Relaxed surfaces of ScTiO3 (R-3)

Miller indices refer to the conventional cell with roughly a = 5.2 Å, c = 14.3 Å. A slab's termination, or an adsorbate's site, needn't be the most stable one. Unless it was free, the lattice is the bulk crystal's, which may come from another functional.

A (01-12) slab with OH added as an adsorbate (1 H, 25 O, 8 Sc and 8 Ti atoms, net moment 1 μB), relaxed in r2SCAN with the first 20 atoms held:
42
Lattice="5.2387 0 0 0 11.1233 0 0 0 21.0906" pbc="T T F"
O 1.86 0.382 6.195
O 1.86 5.944 6.195
O 0.912 3.12 6.317
O 0.912 8.681 6.317
Sc 2.616 4.133 6.621
Sc 2.616 9.694 6.621
Ti 0.357 1.358 6.802
Ti 0.357 6.92 6.802
O 4.33 5.406 7.261
O 4.33 10.968 7.261
O 3.706 2.494 7.355
O 3.706 8.056 7.355
Ti 2.626 1.005 8.009
Ti 2.626 6.567 8.009
Sc 0.049 3.835 8.151
Sc 0.049 9.397 8.151
O 1.939 4.658 8.527
O 1.939 10.219 8.527
O 0.864 1.845 8.641
O 0.864 7.407 8.641
O 3.323 0.919 10.019
O 4.391 3.701 9.952
O 4.422 9.34 9.996
O 3.3 6.459 10.06
Sc 5.216 1.681 10.442
Sc 5.174 7.305 10.444
Ti 2.652 10.085 10.486
Ti 2.627 4.546 10.578
O 1.568 3.035 11.237
O 1.551 8.629 11.239
O 1.015 0.119 11.274
O 0.913 5.709 11.324
Ti 4.903 4.186 11.783
Sc 2.661 1.388 11.927
Sc 2.625 6.974 11.985
Ti 5.131 9.736 12.104
O 4.336 7.985 12.23
O 4.352 2.41 12.26
O 3.577 10.678 12.267
O 3.398 5.164 12.387
O 0.649 9.863 13.789
H 0.07 9.949 14.552

A (01-12) slab with OH added as an adsorbate (1 H, 25 O, 8 Sc and 8 Ti atoms, net moment 1 μB), relaxed in r2SCAN with the first 20 atoms held:
42
Lattice="5.2387 0 0 0 11.1233 0 0 0 21.0906" pbc="T T F"
O 1.86 0.382 6.195
O 1.86 5.944 6.195
O 0.912 3.12 6.317
O 0.912 8.681 6.317
Sc 2.616 4.133 6.621
Sc 2.616 9.694 6.621
Ti 0.357 1.358 6.802
Ti 0.357 6.92 6.802
O 4.33 5.406 7.261
O 4.33 10.968 7.261
O 3.706 2.494 7.355
O 3.706 8.056 7.355
Ti 2.626 1.005 8.009
Ti 2.626 6.567 8.009
Sc 0.049 3.835 8.151
Sc 0.049 9.397 8.151
O 1.939 4.658 8.527
O 1.939 10.219 8.527
O 0.864 1.845 8.641
O 0.864 7.407 8.641
O 3.322 6.424 9.927
O 3.322 0.927 10.042
O 4.392 3.765 9.986
O 4.408 9.285 9.964
Sc 5.215 1.658 10.438
Ti 2.614 4.677 10.526
Sc 5.141 7.257 10.458
Ti 2.628 10.074 10.602
O 1.55 3.101 11.221
O 1.565 8.617 11.231
O 0.96 0.152 11.331
O 0.979 5.691 11.306
Ti 4.989 4.166 11.747
Ti 4.926 9.716 11.822
Sc 2.651 1.428 11.947
O 3.519 5.191 12.23
O 4.393 2.451 12.255
O 4.354 7.99 12.267
Sc 2.524 7.069 12.357
O 3.443 10.769 12.362
O 1.807 7.199 14.093
H 0.985 7.3 14.57

A (01-12) slab with OH added as an adsorbate (1 H, 25 O, 8 Sc and 8 Ti atoms, net moment 1 μB), relaxed in r2SCAN with the first 20 atoms held:
42
Lattice="5.2387 0 0 0 11.1233 0 0 0 21.0906" pbc="T T F"
O 1.86 0.382 6.195
O 1.86 5.944 6.195
O 0.912 3.12 6.317
O 0.912 8.681 6.317
Sc 2.616 4.133 6.621
Sc 2.616 9.694 6.621
Ti 0.357 1.358 6.802
Ti 0.357 6.92 6.802
O 4.33 5.406 7.261
O 4.33 10.968 7.261
O 3.706 2.494 7.355
O 3.706 8.056 7.355
Ti 2.626 1.005 8.009
Ti 2.626 6.567 8.009
Sc 0.049 3.835 8.151
Sc 0.049 9.397 8.151
O 1.939 4.658 8.527
O 1.939 10.219 8.527
O 0.864 1.845 8.641
O 0.864 7.407 8.641
O 3.363 0.932 10.026
O 4.409 3.734 9.976
O 3.239 6.449 9.993
O 4.469 9.357 10.018
Sc 5.065 7.198 10.377
Sc 0.042 1.724 10.486
Ti 2.716 10.099 10.487
Ti 2.619 4.614 10.613
O 1.591 8.645 10.941
O 1.591 3.039 11.251
O 1.087 0.123 11.355
O 0.875 5.749 11.361
Ti 4.835 4.25 11.82
Sc 2.72 1.414 11.936
Ti 5.194 9.6 11.936
Sc 2.435 7.149 12.148
O 4.247 7.967 12.141
O 3.695 10.696 12.24
O 4.372 2.457 12.308
O 3.342 5.289 12.389
O 1.226 8.676 13.361
H 0.762 8.435 14.169

A (01-12) slab (24 O, 8 Sc and 8 Ti atoms), relaxed in r2SCAN with the first 20 atoms held:
40
Lattice="5.2387 0 0 0 11.1233 0 0 0 21.0906" pbc="T T F"
O 1.86 0.382 6.195
O 1.86 5.944 6.195
O 0.912 3.12 6.317
O 0.912 8.681 6.317
Sc 2.616 4.133 6.621
Sc 2.616 9.694 6.621
Ti 0.357 1.358 6.802
Ti 0.357 6.92 6.802
O 4.33 5.406 7.261
O 4.33 10.968 7.261
O 3.706 2.494 7.355
O 3.706 8.056 7.355
Ti 2.626 1.005 8.009
Ti 2.626 6.567 8.009
Sc 0.049 3.835 8.151
Sc 0.049 9.397 8.151
O 1.939 4.658 8.527
O 1.939 10.219 8.527
O 0.864 1.845 8.641
O 0.864 7.407 8.641
O 4.376 3.716 9.952
O 4.377 9.277 9.952
O 3.301 0.904 10.066
O 3.3 6.464 10.065
Sc 5.19 1.726 10.44
Sc 5.19 7.288 10.442
Ti 2.613 4.558 10.581
Ti 2.611 10.116 10.582
O 1.534 3.066 11.235
O 1.536 8.625 11.232
O 0.908 0.154 11.331
O 0.908 5.715 11.333
Ti 4.887 4.203 11.791
Ti 4.884 9.767 11.791
Sc 2.626 1.428 11.97
Sc 2.626 6.988 11.973
O 4.329 2.44 12.275
O 4.328 8.001 12.274
O 3.38 5.176 12.397
O 3.376 10.738 12.397

A (01-12) slab (24 O, 8 Sc and 8 Ti atoms), relaxed in HSE06+D4 with the first 20 atoms held:
40
Lattice="5.2387 0 0 0 11.1233 0 0 0 21.0906" pbc="T T F"
O 1.86 0.382 6.195
O 1.86 5.944 6.195
O 0.912 3.12 6.317
O 0.912 8.681 6.317
Sc 2.616 4.133 6.621
Sc 2.616 9.694 6.621
Ti 0.357 1.358 6.802
Ti 0.357 6.92 6.802
O 4.33 5.406 7.261
O 4.33 10.968 7.261
O 3.706 2.494 7.355
O 3.706 8.056 7.355
Ti 2.626 1.005 8.009
Ti 2.626 6.567 8.009
Sc 0.049 3.835 8.151
Sc 0.049 9.397 8.151
O 1.939 4.658 8.527
O 1.939 10.219 8.527
O 0.864 1.845 8.641
O 0.864 7.407 8.641
O 3.325 0.9 10.029
O 4.425 3.727 9.967
O 3.325 6.462 10.029
O 4.425 9.288 9.967
Sc 5.208 1.705 10.427
Sc 5.208 7.266 10.427
Ti 2.599 4.525 10.526
Ti 2.599 10.087 10.526
O 1.566 3.028 11.214
O 1.566 8.589 11.214
O 0.956 0.143 11.309
O 0.956 5.705 11.309
Ti 4.994 4.173 11.819
Ti 4.994 9.735 11.819
Sc 2.675 1.398 11.925
Sc 2.675 6.959 11.925
O 4.359 2.405 12.244
O 4.359 7.967 12.244
O 3.419 5.145 12.315
O 3.419 10.706 12.315

A (01-12) slab with OH added as an adsorbate (1 H, 25 O, 8 Sc and 8 Ti atoms, net moment 1 μB), relaxed in HSE06+D4 with the first 20 atoms held:
42
Lattice="5.2387 0 0 0 11.1233 0 0 0 21.0906" pbc="T T F"
O 1.86 0.382 6.195
O 1.86 5.944 6.195
O 0.912 3.12 6.317
O 0.912 8.681 6.317
Sc 2.616 4.133 6.621
Sc 2.616 9.694 6.621
Ti 0.357 1.358 6.802
Ti 0.357 6.92 6.802
O 4.33 5.406 7.261
O 4.33 10.968 7.261
O 3.706 2.494 7.355
O 3.706 8.056 7.355
Ti 2.626 1.005 8.009
Ti 2.626 6.567 8.009
Sc 0.049 3.835 8.151
Sc 0.049 9.397 8.151
O 1.939 4.658 8.527
O 1.939 10.219 8.527
O 0.864 1.845 8.641
O 0.864 7.407 8.641
O 3.338 0.909 10.007
O 4.432 3.72 9.967
O 3.312 6.465 10.029
O 4.46 9.328 9.987
Sc 5.227 1.662 10.429
Sc 5.188 7.291 10.425
Ti 2.606 4.523 10.523
Ti 2.651 10.059 10.464
O 1.587 3.003 11.221
O 1.548 8.604 11.234
O 1.037 0.106 11.264
O 0.953 5.707 11.306
Ti 5.001 4.162 11.813
Sc 2.689 1.373 11.891
Sc 2.66 6.955 11.934
Ti 5.158 9.72 12.075
O 4.366 2.381 12.228
O 4.347 7.982 12.198
O 3.624 10.655 12.217
O 3.428 5.146 12.306
O 0.657 9.847 13.751
H 0.09 9.917 14.519

A (01-12) slab with NH3 added as an adsorbate (3 H, 1 N, 48 O, 16 Sc and 16 Ti atoms), relaxed in r2SCAN+U with the first 24 atoms held:
84
Lattice="10.5625 0 0 0 11.1059 0 0 0 21.0966" pbc="T T F"
O 0.855 3.214 6.294
O 6.128 3.207 6.282
O 1.756 6.073 6.269
O 0.909 8.824 6.337
O 6.112 8.761 6.294
O 1.869 0.531 6.381
O 7.139 0.491 6.374
O 7.125 6.043 6.363
Sc 2.531 4.193 6.622
Ti 5.46 1.454 6.745
Sc 7.824 4.139 6.687
Ti 0.15 6.951 6.716
Ti 5.465 6.988 6.723
Sc 7.823 9.697 6.669
Sc 2.557 9.754 6.655
Ti 0.167 1.443 6.758
O 4.263 5.469 7.23
O 9.012 2.613 7.34
O 3.72 2.655 7.294
O 9.529 5.403 7.271
O 9.031 8.135 7.264
O 4.311 11.002 7.26
O 9.578 10.991 7.257
O 3.689 8.13 7.367
Ti 7.96 1.023 8.099
Ti 2.706 1.075 8.101
Sc 5.224 3.882 8.15
Ti 2.651 6.641 8.069
Ti 7.965 6.568 8.098
Sc 10.56 9.405 8.137
Sc 10.544 3.874 8.157
Sc 5.262 9.424 8.178
O 1.918 4.673 8.544
O 0.821 1.867 8.588
O 6.082 1.854 8.587
O 7.137 4.594 8.59
O 0.814 7.382 8.588
O 6.075 7.383 8.576
O 7.171 10.113 8.576
O 1.903 10.176 8.618
O 3.423 0.93 9.971
O 8.625 0.863 10.009
O 4.441 3.724 10.027
O 9.707 3.695 10.013
O 8.645 6.417 9.997
O 3.384 6.467 10.036
O 4.459 9.25 10.035
O 9.743 9.256 10.019
Sc 10.539 1.676 10.437
Sc 5.3 7.242 10.433
Sc 5.313 1.701 10.462
Ti 2.603 4.524 10.491
Ti 7.871 4.458 10.498
Sc 10.551 7.275 10.468
Ti 7.91 9.987 10.513
Ti 2.554 10.067 10.479
O 1.561 3.03 11.247
O 6.272 0.089 11.35
O 1.024 0.164 11.265
O 6.861 2.977 11.297
O 1.027 5.69 11.324
O 6.293 5.667 11.337
O 1.53 8.502 11.345
O 6.864 8.509 11.254
Sc 2.729 1.405 11.874
Ti 5.092 4.171 11.883
Ti 10.389 4.163 11.854
Sc 2.733 6.927 11.928
Ti 5.077 9.681 11.87
Sc 8.026 1.324 11.966
Sc 8.013 6.878 11.957
Ti 10.42 9.685 11.986
O 4.404 2.3 12.264
O 9.681 2.279 12.258
O 3.486 5.04 12.326
O 8.776 5.003 12.312
O 9.649 7.808 12.293
O 4.429 7.898 12.315
O 3.393 10.603 12.265
O 8.784 10.566 12.322
H 1.927 10.091 13.595
N 0.965 9.964 13.932
H 0.686 10.803 14.429
H 0.937 9.197 14.592

A (01-12) slab with NH3 added as an adsorbate (3 H, 1 N, 48 O, 16 Sc and 16 Ti atoms), relaxed in r2SCAN+U with the first 24 atoms held:
84
Lattice="10.5625 0 0 0 11.1059 0 0 0 21.0966" pbc="T T F"
O 0.855 3.214 6.294
O 6.128 3.207 6.282
O 1.756 6.073 6.269
O 0.909 8.824 6.337
O 6.112 8.761 6.294
O 1.869 0.531 6.381
O 7.139 0.491 6.374
O 7.125 6.043 6.363
Sc 2.531 4.193 6.622
Ti 5.46 1.454 6.745
Sc 7.824 4.139 6.687
Ti 0.15 6.951 6.716
Ti 5.465 6.988 6.723
Sc 7.823 9.697 6.669
Sc 2.557 9.754 6.655
Ti 0.167 1.443 6.758
O 4.263 5.469 7.23
O 9.012 2.613 7.34
O 3.72 2.655 7.294
O 9.529 5.403 7.271
O 9.031 8.135 7.264
O 4.311 11.002 7.26
O 9.578 10.991 7.257
O 3.689 8.13 7.367
Ti 7.959 1.026 8.098
Ti 2.705 1.08 8.1
Sc 5.229 3.887 8.146
Ti 2.65 6.64 8.076
Ti 7.968 6.563 8.109
Sc -0.001 9.397 8.124
Sc 10.545 3.88 8.154
Sc 5.26 9.419 8.173
O 1.921 4.675 8.548
O 0.821 1.868 8.589
O 6.079 1.853 8.588
O 7.135 4.59 8.586
O 0.81 7.378 8.593
O 6.076 7.384 8.574
O 7.166 10.118 8.578
O 1.897 10.18 8.62
O 3.405 0.945 9.973
O 8.635 0.865 10.007
O 4.443 3.731 10.026
O 9.728 3.703 10.018
O 8.638 6.4 9.989
O 3.388 6.475 10.044
O 4.45 9.233 10.033
O 9.729 9.242 10.006
Sc 10.541 1.7 10.436
Sc 5.319 7.238 10.429
Sc 5.298 1.717 10.457
Ti 2.61 4.528 10.503
Ti 7.89 4.491 10.506
Sc 10.518 7.235 10.474
Ti 7.892 9.985 10.51
Ti 2.556 10.074 10.474
O 6.866 8.518 11.235
O 6.276 0.101 11.337
O 1.013 0.163 11.302
O 1.57 3.035 11.264
O 6.864 2.993 11.288
O 1.041 5.699 11.342
O 6.305 5.676 11.341
O 1.524 8.519 11.336
Ti 5.081 9.706 11.845
Sc 2.729 1.395 11.91
Ti 5.1 4.182 11.879
Ti 10.398 4.169 11.866
Sc 2.73 6.956 11.929
Ti 10.399 9.71 11.86
Sc 8.026 1.343 11.958
Sc 7.989 6.898 12.108
O 3.416 10.606 12.228
O 4.399 2.307 12.266
O 9.68 2.285 12.251
O 8.803 5.027 12.326
O 3.508 5.07 12.333
O 9.657 7.844 12.268
O 4.45 7.902 12.348
O 8.782 10.579 12.321
H 5.809 7.418 13.637
N 6.749 7.263 14.032
H 7.034 8.112 14.509
H 6.697 6.528 14.727

A (01-12) slab with NH3 added as an adsorbate (3 H, 1 N, 48 O, 16 Sc and 16 Ti atoms), relaxed in r2SCAN+U with the first 24 atoms held:
84
Lattice="10.5625 0 0 0 11.1059 0 0 0 21.0966" pbc="T T F"
O 0.855 3.214 6.294
O 6.128 3.207 6.282
O 1.756 6.073 6.269
O 0.909 8.824 6.337
O 6.112 8.761 6.294
O 1.869 0.531 6.381
O 7.139 0.491 6.374
O 7.125 6.043 6.363
Sc 2.531 4.193 6.622
Ti 5.46 1.454 6.745
Sc 7.824 4.139 6.687
Ti 0.15 6.951 6.716
Ti 5.465 6.988 6.723
Sc 7.823 9.697 6.669
Sc 2.557 9.754 6.655
Ti 0.167 1.443 6.758
O 4.263 5.469 7.23
O 9.012 2.613 7.34
O 3.72 2.655 7.294
O 9.529 5.403 7.271
O 9.031 8.135 7.264
O 4.311 11.002 7.26
O 9.578 10.991 7.257
O 3.689 8.13 7.367
Ti 7.958 1.028 8.098
Ti 2.701 1.08 8.099
Ti 2.655 6.635 8.07
Ti 7.965 6.563 8.099
Sc 0 9.402 8.126
Sc 5.226 3.883 8.154
Sc 10.54 3.878 8.17
Sc 5.26 9.423 8.172
O 1.92 4.672 8.544
O 0.813 1.867 8.595
O 6.076 1.854 8.592
O 7.14 4.587 8.591
O 0.819 7.383 8.582
O 6.08 7.384 8.572
O 7.167 10.12 8.577
O 1.898 10.178 8.619
O 3.409 0.944 9.968
O 8.626 0.868 10.01
O 4.438 3.732 10.033
O 9.73 3.716 10.032
O 8.64 6.413 9.997
O 3.404 6.457 10.037
O 4.464 9.241 10.028
O 9.718 9.241 10.002
Sc 10.527 1.715 10.446
Sc 5.312 7.232 10.427
Sc 5.3 1.709 10.466
Ti 2.584 4.518 10.497
Ti 7.895 4.45 10.509
Sc 10.56 7.229 10.459
Ti 7.883 9.993 10.506
Ti 2.572 10.067 10.473
O 6.266 0.087 11.34
O 1.005 0.156 11.293
O 1.559 3.019 11.271
O 6.851 2.977 11.305
O 1.053 5.705 11.288
O 6.294 5.661 11.347
O 1.527 8.514 11.322
O 6.871 8.505 11.251
Ti 10.398 9.706 11.849
Sc 2.726 1.379 11.893
Ti 5.083 4.178 11.888
Sc 2.733 6.952 11.905
Ti 5.081 9.665 11.869
Sc 8.011 1.319 11.97
Ti 10.414 4.13 11.992
Sc 8.021 6.877 11.954
O 3.413 10.603 12.224
O 4.385 2.31 12.275
O 9.667 2.253 12.287
O 8.786 5.008 12.319
O 9.661 7.826 12.263
O 4.444 7.89 12.308
O 8.779 10.559 12.314
O 3.46 5.04 12.368
H 1.953 4.526 13.613
N 0.981 4.404 13.926
H 0.691 5.253 14.398
H 0.938 3.654 14.604

A (01-12) slab with NH3 added as an adsorbate (3 H, 1 N, 48 O, 16 Sc and 16 Ti atoms), relaxed in r2SCAN+U with the first 24 atoms held:
84
Lattice="10.5625 0 0 0 11.1059 0 0 0 21.0966" pbc="T T F"
O 0.855 3.214 6.294
O 6.128 3.207 6.282
O 1.756 6.073 6.269
O 0.909 8.824 6.337
O 6.112 8.761 6.294
O 1.869 0.531 6.381
O 7.139 0.491 6.374
O 7.125 6.043 6.363
Sc 2.531 4.193 6.622
Ti 5.46 1.454 6.745
Sc 7.824 4.139 6.687
Ti 0.15 6.951 6.716
Ti 5.465 6.988 6.723
Sc 7.823 9.697 6.669
Sc 2.557 9.754 6.655
Ti 0.167 1.443 6.758
O 4.263 5.469 7.23
O 9.012 2.613 7.34
O 3.72 2.655 7.294
O 9.529 5.403 7.271
O 9.031 8.135 7.264
O 4.311 11.002 7.26
O 9.578 10.991 7.257
O 3.689 8.13 7.367
Ti 7.959 1.026 8.097
Ti 2.706 1.08 8.099
Sc 5.229 3.888 8.147
Ti 2.649 6.64 8.076
Ti 7.966 6.563 8.11
Sc 10.561 9.397 8.125
Sc 10.544 3.879 8.154
Sc 5.261 9.419 8.173
O 1.92 4.674 8.548
O 0.821 1.868 8.589
O 6.079 1.853 8.587
O 7.135 4.59 8.585
O 0.81 7.378 8.593
O 6.074 7.385 8.575
O 7.166 10.118 8.577
O 1.898 10.179 8.62
O 3.406 0.944 9.973
O 8.636 0.864 10.005
O 4.442 3.729 10.026
O 9.727 3.704 10.017
O 8.633 6.401 9.99
O 3.388 6.472 10.042
O 4.451 9.234 10.033
O 9.727 9.241 10.005
Sc 10.541 1.698 10.436
Sc 5.316 7.24 10.434
Sc 5.299 1.719 10.456
Ti 2.608 4.529 10.502
Ti 7.89 4.491 10.506
Sc 10.513 7.232 10.472
Ti 7.893 9.985 10.509
Ti 2.555 10.073 10.473
O 6.865 8.52 11.238
O 6.277 0.101 11.335
O 1.015 0.162 11.3
O 1.568 3.034 11.268
O 6.866 2.993 11.283
O 1.04 5.7 11.337
O 6.303 5.672 11.343
O 1.524 8.52 11.335
Ti 5.083 9.71 11.846
Sc 2.731 1.395 11.909
Ti 5.098 4.183 11.877
Ti 10.396 4.166 11.867
Sc 2.73 6.954 11.93
Ti 10.4 9.707 11.86
Sc 8.025 1.341 11.955
Sc 7.983 6.9 12.11
O 3.419 10.603 12.231
O 4.4 2.307 12.265
O 9.678 2.282 12.25
O 8.803 5.03 12.325
O 3.505 5.067 12.333
O 9.655 7.841 12.268
O 4.447 7.898 12.346
O 8.785 10.579 12.317
H 5.796 7.384 13.619
N 6.726 7.208 14.034
H 6.986 8.023 14.578
H 6.65 6.43 14.678

A (01-12) slab with NH3 added as an adsorbate (3 H, 1 N, 48 O, 16 Sc and 16 Ti atoms), relaxed in r2SCAN+U with the first 24 atoms held:
84
Lattice="10.5625 0 0 0 11.1059 0 0 0 21.0966" pbc="T T F"
O 0.855 3.214 6.294
O 6.128 3.207 6.282
O 1.756 6.073 6.269
O 0.909 8.824 6.337
O 6.112 8.761 6.294
O 1.869 0.531 6.381
O 7.139 0.491 6.374
O 7.125 6.043 6.363
Sc 2.531 4.193 6.622
Ti 5.46 1.454 6.745
Sc 7.824 4.139 6.687
Ti 0.15 6.951 6.716
Ti 5.465 6.988 6.723
Sc 7.823 9.697 6.669
Sc 2.557 9.754 6.655
Ti 0.167 1.443 6.758
O 4.263 5.469 7.23
O 9.012 2.613 7.34
O 3.72 2.655 7.294
O 9.529 5.403 7.271
O 9.031 8.135 7.264
O 4.311 11.002 7.26
O 9.578 10.991 7.257
O 3.689 8.13 7.367
Ti 7.966 1.038 8.099
Ti 2.702 1.075 8.098
Sc 5.227 3.882 8.149
Ti 2.66 6.629 8.073
Ti 7.964 6.567 8.098
Sc 10.558 9.406 8.139
Sc 10.545 3.875 8.156
Sc 5.249 9.416 8.18
O 1.917 4.667 8.544
O 0.821 1.868 8.587
O 6.08 1.857 8.586
O 7.14 4.595 8.591
O 0.822 7.375 8.579
O 6.075 7.383 8.576
O 7.164 10.122 8.611
O 1.901 10.173 8.617
O 3.398 0.923 9.974
O 8.647 0.924 9.976
O 4.441 3.718 10.023
O 9.716 3.712 10.02
O 3.382 6.44 10.042
O 8.66 6.429 9.996
O 4.45 9.238 10.029
O 9.746 9.23 10.009
Sc 10.536 1.688 10.436
Sc 5.306 7.226 10.444
Sc 0.029 7.257 10.445
Sc 5.288 1.696 10.452
Ti 2.608 4.501 10.497
Ti 7.875 4.467 10.505
Ti 2.554 10.041 10.476
Ti 7.885 10.013 10.5
O 1.562 3.012 11.249
O 0.963 0.111 11.276
O 6.241 0.099 11.339
O 6.841 2.993 11.295
O 1.031 5.673 11.341
O 6.313 5.662 11.342
O 6.821 8.447 11.289
O 1.559 8.46 11.308
Sc 8.01 1.348 11.937
Sc 2.722 1.377 11.886
Ti 5.097 4.158 11.884
Ti 10.388 4.165 11.867
Sc 2.743 6.911 11.942
Sc 8.014 6.904 11.927
Ti 10.416 9.647 11.934
Ti 5.093 9.658 11.861
O 8.678 10.576 12.228
O 4.383 2.281 12.258
O 9.676 2.278 12.262
O 3.5 5.025 12.331
O 8.786 5.026 12.316
O 4.412 7.894 12.328
O 9.687 7.868 12.298
O 3.371 10.58 12.254
H 1.854 10.085 13.644
N 0.874 9.975 13.926
H 0.579 10.808 14.422
H 0.801 9.194 14.567
